Relaxed structures: SrAg2S2

In SrAg2S2, every Sr atom was replaced by Ca or Ba. Each began in the structure of SrAg2S2, and the atoms and the lattice relaxed within its symmetry.

SrAg2S2 (I41/amd), relaxed in vdW-DF (SIESTA):
{"group": "I4_1/amd", "origin": 2, "cell": {"a": 6.229, "c": 13.162}, "sites": [["Ag", "8d", 0, 0, 0.5], ["S", "8e", 0, 0.25, 0.1049], ["Sr", "4a", 0, 0.25, 0.875]]}

CaAg2S2 (I41/amd), relaxed in vdW-DF (SIESTA):
{"group": "I4_1/amd", "origin": 2, "cell": {"a": 5.963, "c": 12.954}, "sites": [["Ag", "8d", 0, 0, 0.5], ["Ca", "4a", 0, 0.25, 0.875], ["S", "8e", 0, 0.25, 0.0968]]}

BaAg2S2 (I41/amd), relaxed in HSE06 (VASP):
{"group": "I4_1/amd", "origin": 2, "cell": {"a": 6.456, "c": 13.025}, "sites": [["Ag", "8d", 0, 0, 0.5], ["Ba", "4a", 0, 0.25, 0.875], ["S", "8e", 0, 0.25, 0.1161]]}

BaAg2S2 (I41/amd), relaxed in PBEsol (VASP):
{"group": "I4_1/amd", "origin": 2, "cell": {"a": 6.303, "c": 12.865}, "sites": [["Ag", "8d", 0, 0, 0.5], ["Ba", "4a", 0, 0.25, 0.875], ["S", "8e", 0, 0.25, 0.1149]]}

BaAg2S2 (I41/amd), relaxed in vdW-DF (SIESTA):
{"group": "I4_1/amd", "origin": 2, "cell": {"a": 6.534, "c": 13.369}, "sites": [["Ag", "8d", 0, 0, 0.5], ["Ba", "4a", 0, 0.25, 0.875], ["S", "8e", 0, 0.25, 0.1133]]}

CaAg2S2 (I41/amd), held on the lattice of SrAg2S2, relaxed in vdW-DF (SIESTA):
{"group": "I4_1/amd", "origin": 2, "cell": {"a": 6.229, "c": 13.163}, "sites": [["Ag", "8d", 0, 0, 0.5], ["Ca", "4a", 0, 0.25, 0.875], ["S", "8e", 0, 0.25, 0.1017]]}
